Relaxed structures from a DFT study of interstitial B at the coincidence interface of Si-terminated CoSi2(111) with Si-terminated 3C-SiC(111)

They can include metastable forms and reference structures, such as a clean host or a free molecule. Learned potentials proposed many of the starting structures, and made any amorphous part.

A periodic cell (1 B, 32 Co and 64 Si atoms), relaxed in r2SCAN:
97
Lattice="10.6311 0 0 0 10.6311 0 0 0 10.6311" pbc="T T T"
Co 5.317 0.014 0.021
Co 7.987 2.66 0.008
Co 0.008 5.325 0.021
Co 5.301 5.306 0.014
Co 7.928 7.935 0.001
Co 2.657 7.991 0.007
Co 2.589 2.598 0.186
Si 1.029 1.033 1.037
Si 6.667 1.341 1.346
Si 9.253 1.304 1.314
Si 6.666 3.999 1.335
Si 9.333 3.965 1.341
Si 9.294 6.649 1.335
Si 1.336 6.673 1.346
Si 3.991 6.674 1.335
Si 9.245 9.249 1.327
Si 1.297 9.258 1.313
Si 3.96 9.336 1.342
Si 6.64 9.305 1.334
Si 4.111 1.365 1.371
Si 4.02 4.026 1.384
Si 1.357 4.122 1.372
Si 6.628 6.631 1.356
B 2.108 2.113 2.12
Co 2.588 0.181 2.604
Co 0.174 2.596 2.602
Co 7.983 0.002 2.669
Co 5.372 2.69 2.695
Co 8.002 5.302 2.665
Co 2.682 5.383 2.696
Co 5.296 8.009 2.665
Co 10.624 7.99 2.67
Si 6.665 1.332 4.006
Si 9.333 1.336 3.97
Si 4.018 1.382 4.029
Si 1.375 4.026 4.032
Si 4.005 4.016 4.022
Si 6.673 4.014 4.021
Si 9.354 3.957 3.963
Si 9.306 6.646 3.992
Si 1.319 6.674 4.007
Si 4.011 6.677 4.022
Si 6.644 6.652 3.979
Si 1.33 9.336 3.97
Si 6.643 9.312 3.991
Si 9.299 9.31 4.006
Si 3.945 9.363 3.962
Si 1.353 1.365 4.128
Co 0.006 0.013 5.331
Co 5.296 0.01 5.309
Co 8.003 2.659 5.309
Co 0.001 5.306 5.314
Co 5.327 5.332 5.34
Co 2.651 8.009 5.309
Co 7.963 7.972 5.315
Co 2.681 2.69 5.387
Si 6.626 1.35 6.635
Si 1.346 6.631 6.638
Si 9.286 6.626 6.631
Si 6.613 9.298 6.629
Si 9.294 9.299 6.629
Si 1.336 1.339 6.677
Si 3.99 1.333 6.681
Si 9.294 1.329 6.657
Si 1.32 4 6.682
Si 4.011 4.013 6.684
Si 6.645 3.973 6.661
Si 9.308 3.983 6.654
Si 6.647 6.649 6.658
Si 3.963 6.653 6.659
Si 1.319 9.305 6.656
Si 3.98 9.311 6.652
Co 10.619 7.935 7.941
Co 7.925 10.625 7.938
Co 2.657 0.001 7.996
Co 5.298 2.66 8.016
Co 10.626 2.661 7.998
Co 2.653 5.303 8.015
Co 7.967 5.308 7.98
Co 5.302 7.972 7.977
Si 9.192 9.205 9.207
Si 1.298 1.304 9.266
Si 3.961 1.335 9.342
Si 6.641 1.328 9.311
Si 9.246 1.315 9.255
Si 1.332 3.964 9.342
Si 6.645 3.983 9.318
Si 9.303 3.998 9.318
Si 1.32 6.65 9.31
Si 3.981 6.646 9.317
Si 6.615 6.625 9.301
Si 9.296 6.624 9.306
Si 1.317 9.249 9.255
Si 3.99 9.311 9.316
Si 6.618 9.299 9.305
Si 3.947 3.956 9.37
Co 10.47 10.473 10.483

A periodic cell (32 Co and 64 Si atoms), relaxed in r2SCAN:
96
Lattice="10.6311 0 0 0 10.6311 0 0 0 10.6311" pbc="T T T"
Co 5.31 0.001 0.007
Co 10.625 0.001 0.007
Co 2.652 2.659 0.008
Co 7.968 2.659 0.007
Co 5.31 5.316 0.007
Co 10.625 5.317 0.007
Co 2.652 7.974 0.007
Co 7.967 7.974 0.007
Si 1.323 1.327 1.334
Si 3.98 1.333 1.338
Si 6.639 1.327 1.334
Si 9.296 1.333 1.338
Si 1.322 3.99 1.338
Si 3.981 3.985 1.334
Si 6.638 3.99 1.338
Si 9.297 3.985 1.334
Si 1.324 6.643 1.334
Si 3.98 6.648 1.338
Si 6.639 6.643 1.334
Si 9.296 6.648 1.338
Si 1.322 9.306 1.338
Si 3.981 9.3 1.334
Si 6.638 9.306 1.338
Si 9.297 9.3 1.334
Co 2.652 0.001 2.665
Co 7.968 0.001 2.665
Co 5.31 2.659 2.665
Co 10.626 2.659 2.665
Co 2.652 5.316 2.665
Co 7.968 5.316 2.665
Co 5.31 7.974 2.665
Co 10.625 7.974 2.665
Si 1.322 1.333 3.996
Si 3.981 1.327 3.992
Si 6.638 1.333 3.996
Si 9.297 1.327 3.992
Si 1.324 3.985 3.992
Si 3.98 3.99 3.996
Si 6.639 3.985 3.992
Si 9.296 3.99 3.996
Si 1.323 6.648 3.996
Si 3.981 6.643 3.992
Si 6.638 6.648 3.996
Si 9.297 6.643 3.992
Si 1.324 9.3 3.992
Si 3.98 9.306 3.996
Si 6.639 9.3 3.992
Si 9.296 9.306 3.996
Co 5.309 0.001 5.323
Co 10.625 0.001 5.323
Co 2.652 2.659 5.323
Co 7.968 2.659 5.323
Co 5.31 5.316 5.323
Co 10.625 5.316 5.323
Co 2.652 7.974 5.323
Co 7.967 7.974 5.323
Si 1.324 1.327 6.65
Si 6.639 1.327 6.65
Si 3.981 3.985 6.65
Si 9.297 3.985 6.65
Si 1.324 6.643 6.65
Si 6.639 6.643 6.65
Si 3.981 9.3 6.65
Si 9.297 9.3 6.65
Si 3.98 1.333 6.654
Si 9.296 1.333 6.654
Si 1.323 3.99 6.654
Si 6.638 3.99 6.654
Si 3.98 6.648 6.654
Si 9.296 6.648 6.654
Si 1.323 9.306 6.654
Si 6.638 9.306 6.654
Co 2.652 0.001 7.981
Co 7.967 0.001 7.98
Co 5.31 2.659 7.981
Co 10.625 2.659 7.981
Co 2.652 5.316 7.981
Co 7.968 5.316 7.981
Co 5.31 7.974 7.981
Co 10.625 7.974 7.98
Si 1.322 1.333 9.312
Si 3.981 1.327 9.308
Si 6.638 1.333 9.311
Si 9.297 1.327 9.308
Si 1.324 3.985 9.308
Si 3.98 3.99 9.311
Si 6.639 3.985 9.308
Si 9.296 3.99 9.311
Si 1.323 6.648 9.311
Si 3.981 6.643 9.308
Si 6.638 6.648 9.311
Si 9.297 6.643 9.308
Si 1.324 9.3 9.308
Si 3.98 9.306 9.311
Si 6.639 9.3 9.308
Si 9.296 9.306 9.311

A periodic cell (1 B, 52 C, 36 Co and 124 Si atoms), relaxed in r2SCAN with the first 53 atoms held:
213
Lattice="11.2757 0 0 -5.6379 9.765 0 0 0 22.6216" pbc="T T T"
Co 0.56 2.131 0.224
Co 3.724 2.077 0.18
Co 7.621 2.184 0.18
Co 5.58 5.506 0.18
Co -4.067 8.218 0.224
Co 3.518 9.182 0.224
Co -1.726 5.23 0.847
Co 1.977 5.653 0.847
Co -0.24 8.648 0.847
Si 2.005 0.775 1.145
Si 9.608 1.346 1.145
Si 5.312 7.645 1.145
Si 5.624 1.184 1.162
Si 0.259 4.25 1.183
Si 3.857 4.306 1.162
Si 7.444 4.276 1.162
Si -2.081 7.419 1.183
Si 1.834 7.861 1.183
Si 0.004 0 19.827
Si 6.062 1.487 19.945
Si 0.769 2.977 19.949
Si 3.901 3.776 19.945
Si 6.963 4.503 19.945
Si -3.438 7.615 19.949
Si 2.681 8.939 19.949
Si 2.999 0.852 20.002
Si 9.044 2.169 20.002
Si -1.332 5.279 19.962
Si 1.738 5.97 19.962
Si 4.882 6.745 20.002
Si -0.395 8.283 19.962
C -0.994 3.494 20.524
C 2.13 4.197 20.493
C -3.062 5.826 20.493
C 3.115 7.154 20.524
C -2.11 8.883 20.524
C 0.944 9.508 20.493
C 9.593 0.386 20.564
C 1.181 1.268 20.564
C 4.352 2.074 20.629
C 7.309 2.729 20.629
C 5.264 4.963 20.629
C 0.004 6.51 20.604
C 6.151 8.112 20.564
Si 5.642 3.255 22.177
Si 0.004 0 22.281
Si 2.08 3.745 22.298
Si -3.429 6.095 22.298
Si 1.361 9.69 22.298
Si -1.45 3.329 22.35
Si 3.486 6.842 22.35
Si -2.024 9.36 22.35
Si 0.004 6.51 22.529
Si 0.155 2.145 2.622
Si 3.753 2.147 2.602
Si 7.545 2.174 2.603
Si 5.625 5.444 2.603
Si -3.853 8.561 2.621
Si 3.708 8.823 2.623
Si 1.874 5.368 2.991
Si -1.923 5.459 2.991
Si 0.055 8.701 2.991
Co 1.942 0.977 3.392
Co 5.668 1.125 3.432
Co 9.464 1.19 3.393
Co 3.783 4.297 3.432
Co 7.472 4.342 3.433
Co 5.519 7.597 3.393
Co -0.034 4.304 3.455
Co -1.889 7.645 3.455
Co 1.93 7.58 3.454
Si 0.004 -0.001 4.206
Si 7.585 0.059 4.246
Si 1.901 3.169 4.246
Si 5.641 3.254 4.248
Si 7.437 6.536 4.246
Si 3.792 0.027 4.306
Si 9.361 3.266 4.306
Si 0.003 6.509 4.314
Si 3.771 6.472 4.306
Si 1.89 1.063 5.725
Si 9.416 1.103 5.726
Si 5.618 7.6 5.726
Si 5.631 1.079 5.759
Si 0.013 4.341 5.769
Si 7.532 4.335 5.759
Si 3.762 4.355 5.759
Si -1.881 7.587 5.767
Si 1.877 7.604 5.768
Co 0.005 0 6.492
Co 1.886 3.262 6.536
Co 5.642 3.256 6.518
Co -3.749 6.506 6.536
Co 1.877 9.764 6.536
Co -1.842 3.262 6.584
Co 0.004 6.511 6.575
Co 3.74 6.537 6.584
Co -1.886 9.733 6.584
Si 3.767 2.157 7.228
Si 7.533 2.178 7.228
Si 5.631 5.43 7.228
Si 0.039 2.179 7.337
Si -3.762 8.646 7.338
Si 3.739 8.706 7.338
Si -1.862 5.423 7.364
Si 1.88 5.438 7.364
Si -0.002 8.671 7.365
Si 0.005 0.001 8.623
Si 7.454 0.006 8.816
Si -1.783 3.251 8.843
Si 1.919 3.313 8.816
Si 5.641 3.257 8.788
Si -3.724 6.451 8.816
Si 0.004 6.511 8.84
Si 3.72 6.594 8.843
Si -1.926 9.689 8.843
Co 3.765 2.147 9.445
Co 7.539 2.187 9.444
Co 5.619 5.436 9.445
Co 0.182 2.083 9.778
Co -1.774 5.365 9.792
Co 1.885 5.544 9.792
Co -3.919 8.57 9.78
Co -0.098 8.625 9.791
Co 3.75 8.879 9.779
Si 5.67 1.123 10.156
Si 0.113 4.285 10.229
Si 3.78 4.298 10.156
Si 7.475 4.347 10.155
Si -1.976 7.529 10.229
Si 1.876 7.718 10.229
Si 2.083 0.979 10.299
Si 9.392 1.312 10.298
Si 5.45 7.477 10.299
B 0.005 0.001 10.605
Si -1.354 5.283 12.275
Si 1.747 5.948 12.275
Si -0.381 8.301 12.275
Si 0.781 2.983 12.412
Si -3.44 7.602 12.411
Si 2.67 8.947 12.412
Si 2.99 0.805 12.5
Si 6.06 1.489 12.46
Si 9.09 2.185 12.5
Si 3.903 3.776 12.46
Si 6.962 4.502 12.46
Si 4.845 6.777 12.5
Si 0.004 0.001 12.577
C 0.004 6.511 12.924
C -0.931 3.512 13.03
C 2.139 4.222 13.019
C -3.046 5.806 13.019
C 3.068 7.2 13.03
C -2.125 8.82 13.03
C 0.918 9.504 13.019
C 9.539 0.449 13.141
C 1.262 1.284 13.142
C 4.328 2.025 13.07
C 7.365 2.733 13.069
C 5.233 5.009 13.07
C 6.124 8.034 13.141
Si 0.004 6.511 14.849
Si -0.891 3.516 14.924
Si 2.154 4.255 14.926
Si -3.024 5.776 14.926
Si 3.045 7.233 14.924
Si -2.143 8.783 14.924
Si 0.882 9.5 14.926
Si 9.53 0.474 14.998
Si 1.288 1.279 14.999
Si 4.331 2.015 14.964
Si 7.372 2.741 14.964
Si 5.223 5.011 14.964
Si 6.107 8.014 14.998
C 0.42 4.766 15.522
C -1.715 7.022 15.522
C 1.306 7.743 15.522
C 4.783 0.258 15.558
C 7.797 0.985 15.581
C -0.463 1.765 15.565
C 2.597 2.524 15.581
C 5.642 3.256 15.569
C 8.667 4.01 15.558
C 3.475 5.498 15.558
C 6.531 6.258 15.581
C 4.347 8.479 15.565
C -3.873 9.287 15.565
Si -0.461 1.76 17.44
Si 0.421 4.766 17.426
Si -1.715 7.022 17.426
Si 1.306 7.744 17.426
Si 4.35 8.482 17.439
Si -3.877 9.288 17.439
Si 4.763 0.256 17.459
Si 7.795 0.969 17.464
Si 2.585 2.534 17.464
Si 5.642 3.255 17.454
Si 8.679 3.994 17.459
Si 3.484 5.516 17.459
Si 6.545 6.264 17.464
C 0.004 0 17.98
C 3.025 0.799 18.088
C 6.057 1.5 18.067
C 9.078 2.218 18.088
C 0.826 3.014 18.052
C 3.914 3.773 18.067
C 6.954 4.493 18.067
C -1.303 5.269 18.061
C 1.732 5.999 18.061
C 4.823 6.75 18.088
C -3.435 7.546 18.052
C -0.418 8.263 18.061
C 2.62 8.971 18.052

A periodic cell (1 B, 52 C, 36 Co and 124 Si atoms), relaxed in r2SCAN with the first 53 atoms held:
213
Lattice="11.2757 0 0 -5.6379 9.765 0 0 0 22.6216" pbc="T T T"
Co 0.56 2.131 0.224
Co 3.724 2.077 0.18
Co 7.621 2.184 0.18
Co 5.58 5.506 0.18
Co -4.067 8.218 0.224
Co 3.518 9.182 0.224
Co -1.726 5.23 0.847
Co 1.977 5.653 0.847
Co -0.24 8.648 0.847
Si 2.005 0.775 1.145
Si 9.608 1.346 1.145
Si 5.312 7.645 1.145
Si 5.624 1.184 1.162
Si 0.259 4.25 1.183
Si 3.857 4.306 1.162
Si 7.444 4.276 1.162
Si -2.081 7.419 1.183
Si 1.834 7.861 1.183
Si 0.004 0 19.827
Si 6.062 1.487 19.945
Si 0.769 2.977 19.949
Si 3.901 3.776 19.945
Si 6.963 4.503 19.945
Si -3.438 7.615 19.949
Si 2.681 8.939 19.949
Si 2.999 0.852 20.002
Si 9.044 2.169 20.002
Si -1.332 5.279 19.962
Si 1.738 5.97 19.962
Si 4.882 6.745 20.002
Si -0.395 8.283 19.962
C -0.994 3.494 20.524
C 2.13 4.197 20.493
C -3.062 5.826 20.493
C 3.115 7.154 20.524
C -2.11 8.883 20.524
C 0.944 9.508 20.493
C 9.593 0.386 20.564
C 1.181 1.268 20.564
C 4.352 2.074 20.629
C 7.309 2.729 20.629
C 5.264 4.963 20.629
C 0.004 6.51 20.604
C 6.151 8.112 20.564
Si 5.642 3.255 22.177
Si 0.004 0 22.281
Si 2.08 3.745 22.298
Si -3.429 6.095 22.298
Si 1.361 9.69 22.298
Si -1.45 3.329 22.35
Si 3.486 6.842 22.35
Si -2.024 9.36 22.35
Si 0.004 6.51 22.529
Si 0.174 2.141 2.622
Si 3.765 2.141 2.608
Si 7.57 2.171 2.604
Si 5.643 5.448 2.611
Si -3.838 8.563 2.626
Si 3.728 8.83 2.621
Si 1.911 5.362 2.992
Si -1.882 5.461 2.996
Si 0.091 8.698 2.989
Co 1.953 0.97 3.409
Co 5.694 1.122 3.427
Co 9.492 1.187 3.404
Co 3.813 4.287 3.44
Co 7.51 4.343 3.423
Co -1.858 7.649 3.447
Co 5.537 7.609 3.407
Co 0.001 4.301 3.463
Co 1.963 7.576 3.457
Si 5.679 3.254 4.239
Si 7.462 6.538 4.237
Si 0.024 0 4.279
Si 3.818 0.029 4.296
Si 7.618 0.058 4.251
Si 1.929 3.162 4.258
Si -1.877 3.262 4.315
Si 0.037 6.508 4.313
Si 3.801 6.465 4.314
Si 5.678 1.079 5.749
Si 1.909 1.049 5.754
Si 9.462 1.095 5.751
Si 0.055 4.332 5.776
Si 7.581 4.328 5.754
Si 3.801 4.354 5.764
Si -1.852 7.584 5.765
Si 1.924 7.603 5.772
Si 5.651 7.619 5.757
Co 5.696 3.258 6.504
Co -3.715 6.495 6.513
Co 1.921 9.762 6.539
Co 0.036 0.011 6.627
Co -1.791 3.254 6.597
Co 1.924 3.255 6.558
Co 0.043 6.506 6.57
Co 3.778 6.535 6.588
Co -1.845 9.733 6.567
Si 3.825 2.161 7.181
Si 7.575 2.178 7.239
Si 5.669 5.425 7.235
Si -1.828 5.418 7.348
Si 0.051 8.667 7.342
Si 0.083 2.167 7.391
Si 1.924 5.434 7.364
Si -3.734 8.64 7.351
Si 3.789 8.707 7.391
Si 7.494 0.005 8.819
Si 1.98 3.31 8.844
Si 5.705 3.252 8.779
Si -3.679 6.411 8.788
Si 0.045 6.514 8.826
Si -1.821 9.643 8.806
Si -1.719 3.242 8.862
Si 3.766 6.588 8.851
Si -5.601 9.755 8.906
Co 3.834 2.113 9.386
Co 7.623 2.183 9.461
Co 5.653 5.443 9.459
Co -3.775 8.488 9.697
Co -1.758 5.359 9.781
Co 1.932 5.535 9.793
Co -0.043 8.62 9.787
Co 3.713 8.828 9.812
Co 0.265 2.213 9.96
Si 2.156 0.917 10.134
Si 5.726 1.127 10.146
Si 3.83 4.274 10.148
Si 7.502 4.338 10.16
Si 0.132 4.39 10.203
Si -1.891 7.502 10.195
Si 1.887 7.688 10.215
Si 9.489 1.259 10.27
Si 5.515 7.529 10.26
B 0.82 1.14 11.566
Si -1.372 5.301 12.26
Si 1.745 5.965 12.262
Si -3.466 7.608 12.345
Si -0.382 8.305 12.254
Si 6.061 1.491 12.447
Si 0.749 3.084 12.419
Si 3.905 3.783 12.443
Si 2.658 8.942 12.375
Si 3.014 0.817 12.47
Si 9.074 2.183 12.463
Si 6.956 4.5 12.451
Si 4.836 6.753 12.451
Si 5.501 9.638 12.576
C -0.005 6.518 12.918
C -0.959 3.527 13.026
C 2.141 4.239 13.01
C -3.06 5.82 13.001
C 3.067 7.2 13.016
C -2.153 8.828 12.994
C 0.908 9.503 13.009
C 1.276 1.335 13.137
C 4.326 2.034 13.057
C 7.359 2.733 13.067
C 5.227 5.003 13.067
C 6.109 7.999 13.138
C 9.489 0.453 13.159
Si -0.004 6.516 14.841
Si -0.909 3.524 14.922
Si 2.145 4.257 14.924
Si -3.036 5.784 14.91
Si 3.038 7.233 14.912
Si -2.159 8.788 14.903
Si 0.873 9.5 14.917
Si 9.508 0.476 15.009
Si 1.257 1.277 14.988
Si 4.318 2.014 14.957
Si 7.361 2.742 14.959
Si 5.214 5.011 14.958
Si 6.093 8.008 14.998
C 4.77 0.257 15.545
C 0.41 4.769 15.515
C -1.726 7.029 15.507
C 1.3 7.744 15.515
C -3.888 9.291 15.548
C 7.781 0.987 15.584
C -0.479 1.77 15.558
C 2.579 2.518 15.567
C 5.63 3.255 15.564
C 8.653 4.017 15.552
C 3.467 5.498 15.553
C 6.522 6.258 15.577
C 4.336 8.48 15.562
Si -0.468 1.763 17.438
Si 0.414 4.768 17.423
Si -1.722 7.026 17.419
Si 1.302 7.744 17.422
Si 4.344 8.482 17.438
Si -3.884 9.291 17.432
Si 4.756 0.256 17.452
Si 7.786 0.97 17.465
Si 2.577 2.533 17.458
Si 5.634 3.255 17.45
Si 8.671 3.997 17.455
Si 3.478 5.517 17.456
Si 6.54 6.264 17.461
C -0.002 0.002 17.976
C 0.821 3.015 18.048
C -3.441 7.549 18.046
C 2.615 8.971 18.05
C 3.019 0.799 18.082
C 6.049 1.5 18.065
C 9.072 2.22 18.085
C 3.907 3.773 18.062
C 6.947 4.493 18.065
C -1.309 5.272 18.056
C 1.728 6 18.058
C 4.818 6.75 18.086
C -0.422 8.264 18.056

A periodic cell (1 B, 52 C, 36 Co and 124 Si atoms), relaxed in r2SCAN with the first 53 atoms held:
213
Lattice="11.2757 0 0 -5.6379 9.765 0 0 0 22.6216" pbc="T T T"
Co 0.56 2.131 0.224
Co 3.724 2.077 0.18
Co 7.621 2.184 0.18
Co 5.58 5.506 0.18
Co -4.067 8.218 0.224
Co 3.518 9.182 0.224
Co -1.726 5.23 0.847
Co 1.977 5.653 0.847
Co -0.24 8.648 0.847
Si 2.005 0.775 1.145
Si 9.608 1.346 1.145
Si 5.312 7.645 1.145
Si 5.624 1.184 1.162
Si 0.259 4.25 1.183
Si 3.857 4.306 1.162
Si 7.444 4.276 1.162
Si -2.081 7.419 1.183
Si 1.834 7.861 1.183
Si 0.004 0 19.827
Si 6.062 1.487 19.945
Si 0.769 2.977 19.949
Si 3.901 3.776 19.945
Si 6.963 4.503 19.945
Si -3.438 7.615 19.949
Si 2.681 8.939 19.949
Si 2.999 0.852 20.002
Si 9.044 2.169 20.002
Si -1.332 5.279 19.962
Si 1.738 5.97 19.962
Si 4.882 6.745 20.002
Si -0.395 8.283 19.962
C -0.994 3.494 20.524
C 2.13 4.197 20.493
C -3.062 5.826 20.493
C 3.115 7.154 20.524
C -2.11 8.883 20.524
C 0.944 9.508 20.493
C 9.593 0.386 20.564
C 1.181 1.268 20.564
C 4.352 2.074 20.629
C 7.309 2.729 20.629
C 5.264 4.963 20.629
C 0.004 6.51 20.604
C 6.151 8.112 20.564
Si 5.642 3.255 22.177
Si 0.004 0 22.281
Si 2.08 3.745 22.298
Si -3.429 6.095 22.298
Si 1.361 9.69 22.298
Si -1.45 3.329 22.35
Si 3.486 6.842 22.35
Si -2.024 9.36 22.35
Si 0.004 6.51 22.529
Si 0.165 2.145 2.624
Si 3.76 2.147 2.615
Si 7.564 2.181 2.61
Si 5.636 5.458 2.61
Si -3.85 8.566 2.623
Si 3.72 8.836 2.623
Si 1.892 5.376 2.994
Si -1.902 5.477 2.994
Si 0.078 8.714 2.991
Co 1.944 0.974 3.411
Co 5.687 1.135 3.436
Co 9.486 1.194 3.411
Co 3.798 4.302 3.437
Co 7.495 4.36 3.43
Co 5.529 7.616 3.41
Co -1.871 7.663 3.449
Co -0.02 4.312 3.455
Co 1.949 7.589 3.459
Si 1.914 3.171 4.244
Si 5.665 3.268 4.238
Si 0.015 0.006 4.294
Si 3.81 0.042 4.309
Si 7.608 0.069 4.261
Si 9.379 3.273 4.317
Si 0.02 6.521 4.313
Si 3.788 6.481 4.318
Si 7.452 6.554 4.259
Si 1.888 1.066 5.762
Si 5.661 1.089 5.761
Si 9.456 1.108 5.763
Si 0.026 4.348 5.773
Si 3.782 4.368 5.765
Si 7.562 4.359 5.763
Si -1.867 7.604 5.769
Si 1.902 7.619 5.774
Si 5.634 7.636 5.76
Co 1.895 3.274 6.53
Co 5.68 3.275 6.497
Co 7.55 0.006 6.556
Co -1.817 3.273 6.596
Co -3.731 6.537 6.555
Co 0.021 6.524 6.57
Co 3.759 6.558 6.594
Co -1.869 9.741 6.581
Co 0.025 0.014 6.657
Si 3.798 2.179 7.19
Si 7.557 2.195 7.249
Si 5.65 5.441 7.234
Si 0.063 2.183 7.405
Si -1.85 5.436 7.36
Si 1.904 5.444 7.351
Si -3.749 8.679 7.411
Si 0.025 8.687 7.351
Si 3.78 8.722 7.409
Si 7.514 0.015 8.821
Si 1.976 3.314 8.804
Si 5.697 3.282 8.76
Si -3.714 6.481 8.836
Si 0.024 6.522 8.821
Si -1.891 9.71 8.835
Si -1.772 3.259 8.854
Si 3.752 6.604 8.856
Si 0.032 0.021 8.957
Co 3.838 2.174 9.449
Co 7.577 2.181 9.49
Co 5.638 5.459 9.456
Co -1.784 5.388 9.781
Co 1.904 5.521 9.782
Co -0.049 8.651 9.77
Co 0.246 2.203 9.892
Co -3.794 8.568 9.92
Co 3.701 8.849 9.926
Si 5.701 1.121 10.16
Si 3.818 4.335 10.158
Si 0.098 4.368 10.182
Si 7.481 4.354 10.164
Si -1.876 7.531 10.204
Si 1.862 7.665 10.194
Si 2.107 1.035 10.281
Si 9.479 1.293 10.294
Si 5.515 7.529 10.289
B 4.049 1.928 11.349
Si 0.763 2.936 12.312
Si -1.359 5.288 12.257
Si 1.726 5.953 12.258
Si -3.476 7.606 12.33
Si -0.375 8.288 12.261
Si 2.71 8.946 12.328
Si 6.146 1.468 12.443
Si 6.962 4.505 12.447
Si 2.896 0.662 12.534
Si 9.093 2.199 12.459
Si 3.87 3.909 12.458
Si 4.839 6.776 12.456
Si 5.596 9.739 12.569
C -0.002 6.51 12.924
C 4.32 2.032 12.979
C -0.924 3.511 13.004
C 2.105 4.21 13
C -3.056 5.817 12.996
C 3.063 7.197 13.007
C -2.124 8.769 13.043
C 0.933 9.488 12.996
C 9.531 0.466 13.127
C 1.229 1.244 13.12
C 7.369 2.742 13.072
C 5.245 5.02 13.085
C 6.096 8.033 13.124
Si -0.001 6.508 14.845
Si 4.313 2.009 14.939
Si -0.893 3.515 14.901
Si 2.134 4.252 14.908
Si -3.031 5.78 14.907
Si 3.038 7.232 14.903
Si -2.148 8.759 14.928
Si 0.888 9.493 14.908
Si 9.529 0.477 14.992
Si 1.267 1.256 14.995
Si 7.37 2.74 14.959
Si 5.217 5.014 14.966
Si 6.088 8.014 14.991
C 4.777 0.259 15.524
C 2.586 2.512 15.545
C 5.625 3.244 15.544
C 8.663 4.011 15.543
C 0.413 4.763 15.515
C 3.464 5.494 15.544
C -1.718 7.012 15.524
C 1.302 7.741 15.512
C 7.793 0.983 15.57
C -0.467 1.765 15.558
C 6.525 6.259 15.572
C 4.335 8.481 15.557
C -3.88 9.274 15.56
Si 4.76 0.258 17.447
Si -0.465 1.76 17.436
Si 5.633 3.249 17.444
Si 8.676 3.993 17.45
Si 0.417 4.764 17.422
Si -1.718 7.016 17.427
Si 1.304 7.743 17.421
Si 4.344 8.481 17.435
Si -3.882 9.282 17.438
Si 7.794 0.967 17.459
Si 2.581 2.528 17.452
Si 3.477 5.515 17.451
Si 6.541 6.264 17.46
C 0.826 3.012 18.042
C -3.438 7.543 18.049
C 2.617 8.97 18.047
C -5.638 9.764 17.975
C 3.023 0.796 18.077
C 6.054 1.498 18.059
C 9.075 2.217 18.081
C 3.908 3.769 18.056
C 6.948 4.489 18.055
C -1.306 5.266 18.058
C 1.728 5.998 18.055
C 4.818 6.748 18.081
C -0.421 8.264 18.051
